Relaxed point defects in Ru4Co3 (R-3m)

Each is one defect in a periodic cell, named by the atoms that it adds and removes. Nearby atoms may have rearranged, and its site needn't be the most stable one. Unless it was free, the lattice is the bulk crystal's, which may come from another functional.

One Co vacancy (Co38Ru52, net moment 17.4 μB), relaxed in r2SCAN:
90
Lattice="-6.6192 -6.8789 0 2.6477 -9.1719 0 0 -1.5286 14.4315" pbc="T T T"
Co -2.618 -13.712 0.002
Co -3.976 -11.448 -0.001
Co -5.27 -9.22 0.001
Co -0.057 -9.169 0.001
Co -3.914 -6.882 -0.001
Co -1.34 -6.875 0.002
Co 1.299 -6.831 -0.001
Co -2.635 -4.574 0.002
Co 0.004 -4.602 0.001
Ru 1.354 -8.424 2.039
Ru -5.325 -6.134 2.039
Ru -0.001 -1.494 2.038
Ru -3.973 -12.999 2.053
Ru -1.32 -12.992 2.077
Ru -5.296 -10.705 2.076
Ru -2.648 -10.701 2.07
Ru 0.005 -10.7 2.052
Ru -3.975 -8.405 2.053
Ru -1.328 -8.406 2.077
Ru -2.648 -6.105 2.077
Ru -0.008 -6.121 2.077
Ru -1.315 -3.826 2.077
Co -3.972 -16.049 4.084
Co -2.649 -13.776 4.077
Co -3.97 -11.472 4.092
Co -1.319 -11.459 4.092
Co -5.309 -9.162 4.077
Co -2.654 -9.169 4.093
Co 0.015 -9.164 4.077
Co -3.987 -6.868 4.078
Co -1.332 -6.877 4.1
Co 1.323 -6.898 4.078
Co -2.641 -4.581 4.099
Co 0.002 -4.595 4.099
Co -1.308 -2.284 4.078
Ru -2.649 -15.287 6.16
Ru -3.972 -12.997 6.154
Ru -1.325 -12.995 6.158
Ru -5.295 -10.699 6.155
Ru -2.648 -10.7 6.158
Ru 0.003 -10.699 6.151
Ru -3.974 -8.406 6.151
Ru -1.322 -8.408 6.159
Ru 1.324 -8.409 6.16
Ru -2.651 -6.115 6.161
Ru 0.001 -6.118 6.161
Ru -1.323 -3.82 6.158
Ru 0.001 -1.527 6.159
Ru -3.972 -16.052 8.272
Ru -2.649 -13.76 8.274
Ru -3.972 -11.462 8.271
Ru -1.321 -11.464 8.271
Ru -5.296 -9.171 8.271
Ru -2.649 -9.171 8.273
Ru 0.002 -9.174 8.28
Ru -3.975 -6.881 8.28
Ru -1.324 -6.879 8.273
Ru 1.324 -6.88 8.276
Ru -2.646 -4.585 8.274
Ru 0.001 -4.582 8.278
Ru -1.322 -2.292 8.271
Co -3.974 -12.984 10.332
Co -1.33 -12.999 10.333
Co -2.64 -10.703 10.332
Co -1.318 -8.41 10.339
Co -2.653 -6.12 10.339
Co -0.001 -6.107 10.339
Co 0 -1.53 10.348
Co -2.664 -15.295 10.353
Co -5.294 -10.681 10.353
Co 0.016 -10.711 10.353
Co -3.986 -8.415 10.354
Co 1.338 -8.417 10.354
Co -1.322 -3.804 10.355
Ru -3.97 -16.085 12.394
Ru -2.657 -13.754 12.355
Ru -3.963 -11.459 12.355
Ru -1.323 -11.475 12.355
Ru 1.353 -11.445 12.393
Ru -5.326 -9.155 12.393
Ru -2.644 -9.173 12.355
Ru 0.003 -9.175 12.379
Ru -3.976 -6.879 12.379
Ru -1.324 -6.879 12.361
Ru 1.324 -6.874 12.356
Ru -2.651 -4.588 12.355
Ru 0.001 -4.581 12.379
Co -1.336 -13.005 14.429
Co -2.631 -10.704 14.43
Co -1.353 -3.867 14.43

One Ru vacancy (Co39Ru51, net moment 15.9 μB), relaxed in r2SCAN:
90
Lattice="-6.6192 -6.8789 0 2.6477 -9.1719 0 0 -1.5286 14.4315" pbc="T T T"
Co -1.31 -11.461 0.003
Co -5.298 -9.186 0.003
Co -2.648 -9.172 0.019
Co -1.336 -6.868 0.003
Co -2.639 -4.566 -0.001
Co -0.019 -4.59 -0.001
Co -1.311 -2.308 0
Ru -3.973 -12.992 2.063
Ru -1.332 -12.999 2.061
Ru -5.294 -10.704 2.064
Ru -2.651 -10.703 2.071
Ru 0.001 -10.698 2.061
Ru -3.972 -8.405 2.068
Ru -1.321 -8.409 2.071
Ru 1.323 -8.41 2.068
Ru -5.293 -6.114 2.068
Ru -2.652 -6.115 2.064
Ru 0.007 -6.121 2.061
Ru -1.323 -3.823 2.071
Ru 0 -1.521 2.061
Co -3.971 -16.05 4.093
Co -2.65 -13.756 4.094
Co -3.973 -11.469 4.094
Co -1.32 -11.465 4.089
Co -5.296 -9.176 4.089
Co -2.649 -9.172 4.093
Co 0.001 -9.173 4.095
Co -3.973 -6.877 4.095
Co -1.325 -6.877 4.09
Co 1.326 -6.88 4.093
Co -2.65 -4.586 4.09
Co 0.002 -4.588 4.09
Co -1.324 -2.291 4.089
Ru -2.645 -15.285 6.156
Ru -3.973 -12.993 6.17
Ru -1.326 -12.994 6.162
Ru -5.296 -10.7 6.164
Ru -2.647 -10.701 6.162
Ru 0 -10.702 6.17
Ru -3.972 -8.407 6.168
Ru -1.323 -8.408 6.162
Ru 1.321 -8.406 6.156
Ru -2.649 -6.115 6.163
Ru 0.001 -6.117 6.161
Ru -1.324 -3.82 6.16
Ru 0.001 -1.532 6.154
Ru -3.971 -16.051 8.251
Ru -2.65 -13.763 8.288
Ru -3.973 -11.462 8.275
Ru -1.325 -11.466 8.275
Ru -5.298 -9.166 8.286
Ru -2.645 -9.171 8.274
Ru 0.006 -9.172 8.286
Ru -3.977 -6.877 8.286
Ru -1.327 -6.878 8.273
Ru 1.325 -6.884 8.288
Ru -2.646 -4.583 8.271
Ru 0.001 -4.589 8.271
Ru -1.319 -2.289 8.285
Co -1.316 -12.996 10.335
Co -5.302 -10.705 10.336
Co -2.647 -10.7 10.327
Co -1.325 -8.399 10.335
Co -2.661 -6.091 10.336
Co -0.013 -6.136 10.336
Co -1.297 -3.821 10.336
Co -2.702 -15.321 10.363
Co -3.97 -12.978 10.356
Co -0.013 -10.706 10.356
Co -3.959 -8.416 10.356
Co 1.381 -8.438 10.363
Co -0.003 -1.464 10.363
Ru -2.658 -13.8 12.357
Ru -1.382 -11.515 12.368
Ru -3.986 -11.388 12.368
Ru 1.349 -11.431 12.359
Ru -2.574 -9.197 12.368
Ru 0.042 -9.159 12.358
Ru -5.328 -9.14 12.358
Ru -4.011 -6.873 12.359
Ru -1.392 -6.863 12.36
Ru 1.34 -6.916 12.359
Ru 0.021 -4.652 12.361
Ru -2.601 -4.534 12.36
Co -3.973 -17.563 14.423
Co -2.662 -15.298 14.423
Co -3.968 -13.021 14.415
Co 0.022 -10.683 14.415
Co -3.998 -8.396 14.416
Co 1.34 -8.416 14.423
